Relaxed surfaces of AuIrO2 (R-3m)

Miller indices refer to the conventional cell with roughly a = 3.1 Å, c = 18.3 Å. A slab's termination, or an adsorbate's site, needn't be the most stable one. Unless it was free, the lattice is the bulk crystal's, which may come from another functional.

A (0001) slab (3 Au, 3 Ir and 6 O atoms), relaxed in r2SCAN with the first 4 atoms held:
12
Lattice="3.1759 0 0 -1.5879 2.7504 0 0 0 30.3479" pbc="T T F"
O 0 1.834 13.193
Ir 0 0 14.138
O 1.588 0.917 15.082
Au 1.588 0.917 17.154
O 0 0 7.253
Ir 1.588 0.917 8.103
O 0 1.834 9.055
Au 0 1.834 11.122
O 1.588 0.917 19.221
Ir 0 1.834 20.172
O 0 0 21.051
Au 0 0 23.627

A (10-14) slab (7 Au, 7 Ir and 14 O atoms), relaxed in r2SCAN:
28
Lattice="3.1759 0 0 0 7.0605 0 0 0 30.9695" pbc="T T F"
O 0 5.883 7.313
Ir 1.588 5.825 8.368
Au 1.588 3.293 8.872
O 1.588 1.29 9.557
O 0 6.139 9.71
Ir 0 0.815 10.72
Au 0 4.413 10.975
O 0 2.503 11.904
O 1.588 0.393 12.009
Ir 1.588 2.119 13.139
Au 1.588 5.68 13.125
O 1.588 3.879 14.22
O 0 1.771 14.41
Au 0 0 15.485
Ir 0 3.53 15.485
O 0 5.29 16.559
O 1.588 3.182 16.749
Au 1.588 1.38 17.845
Ir 1.588 4.941 17.831
O 1.588 6.667 18.96
O 0 4.557 19.065
Au 0 2.647 19.995
Ir 0 6.246 20.25
O 0 0.921 21.259
O 1.588 5.77 21.413
Au 1.588 3.767 22.097
Ir 1.588 1.235 22.602
O 0 1.178 23.657

A (1 0 -1 10) slab (7 Au, 7 Ir and 14 O atoms), relaxed in r2SCAN with the first 12 atoms held:
28
Lattice="3.1759 0 0 0 10.9751 0 0 0 26.1967" pbc="T T F"
O 0 10.329 11.477
Ir 0 1.405 11.696
Au 1.588 6.892 11.696
O 0 3.456 11.915
O 1.588 1.652 12.989
Ir 1.588 3.702 13.208
Au 0 9.19 13.208
O 1.588 5.753 13.427
O 0 3.949 14.501
Au 1.588 0.512 14.72
Ir 0 6 14.72
O 0 8.051 14.939
O 1.588 7.405 7.662
Au 0 1.573 7.846
Au 1.588 3.603 8.533
Ir 0 7.669 8.729
O 0 9.721 8.964
Au 0 5.261 9.948
O 1.588 8.038 9.999
Ir 1.588 10.061 10.191
O 1.588 1.104 10.484
O 1.588 6.312 15.938
Ir 1.588 8.335 16.223
Au 0 2.19 16.368
O 1.588 10.354 16.411
O 0 8.719 17.411
Ir 0 10.798 17.652
O 1.588 0.114 18.705

A (10-17) slab (7 Au, 7 Ir and 14 O atoms), relaxed in r2SCAN with the first 11 atoms held:
28
Lattice="3.1759 0 0 -1.5879 8.8084 0 0 0 28.2554" pbc="T T F"
O 0 4.216 11.676
Ir 0 6.199 12.244
O 0 8.182 12.812
Au 0 2.797 13.186
O 1.588 6.22 13.56
Ir 1.588 8.203 14.128
O 0 1.377 14.696
Au 1.588 4.801 15.07
O 0 8.224 15.444
Ir 1.588 1.398 16.012
O 1.588 3.381 16.58
O 1.588 2.005 7.427
Au -0.001 6.385 8.229
Ir 0 2.1 8.511
O 0 4.139 9.076
Au 1.588 8.347 9.186
O 1.588 2.252 9.841
Ir 1.588 4.209 10.368
O 1.588 6.171 10.972
Au 1.588 0.818 11.329
Au 0 6.728 16.804
O 0 1.394 17.352
Ir 0 3.422 17.909
O 0 5.38 18.329
Au 1.588 8.198 18.679
O 1.588 3.639 19.138
Ir 1.588 5.69 19.623
O 0 5.856 20.702

A (0001) slab (12 Au, 12 Ir and 24 O atoms), relaxed in r2SCAN with the first 16 atoms held:
48
Lattice="3.1759 0 0 0 11.0015 0 0 0 30.3479" pbc="T T F"
O 0 1.834 13.193
O 1.588 4.584 13.193
O 0 7.334 13.193
O 1.588 10.085 13.193
Ir 0 0 14.138
Ir 1.588 2.75 14.138
Ir 0 5.501 14.138
Ir 1.588 8.251 14.138
O 1.588 0.917 15.082
O 0 3.667 15.082
O 1.588 6.418 15.082
O 0 9.168 15.082
Au 1.588 0.917 17.154
Au 0 3.667 17.154
Au 1.588 6.418 17.154
Au 0 9.168 17.154
O 0 0.007 7.253
O 1.588 2.757 7.253
O 0 5.508 7.253
O 1.588 8.258 7.253
Ir 1.588 0.924 8.103
Ir 0 3.674 8.103
Ir 1.588 6.425 8.103
Ir 0 9.175 8.103
O 0 1.841 9.055
O 1.588 4.591 9.055
O 0 7.342 9.055
O 1.588 10.092 9.055
Au 0 1.837 11.122
Au 1.588 4.588 11.122
Au 0 7.338 11.122
Au 1.588 10.089 11.122
O 1.588 0.947 19.208
O 1.588 6.385 19.236
O 3.175 9.154 19.195
O 3.175 3.685 19.251
Ir 1.588 10.085 20.125
Ir 3.175 1.833 20.169
Ir 1.588 4.582 20.231
Ir 3.175 7.338 20.156
O 1.587 8.28 20.987
O 3.175 10.98 20.984
O 1.588 2.722 21.125
O 3.175 5.516 21.139
Au 1.583 1.608 23.165
Au 3.171 6.677 23.18
Au 1.585 8.572 24.214
Au 3.173 10.725 24.209
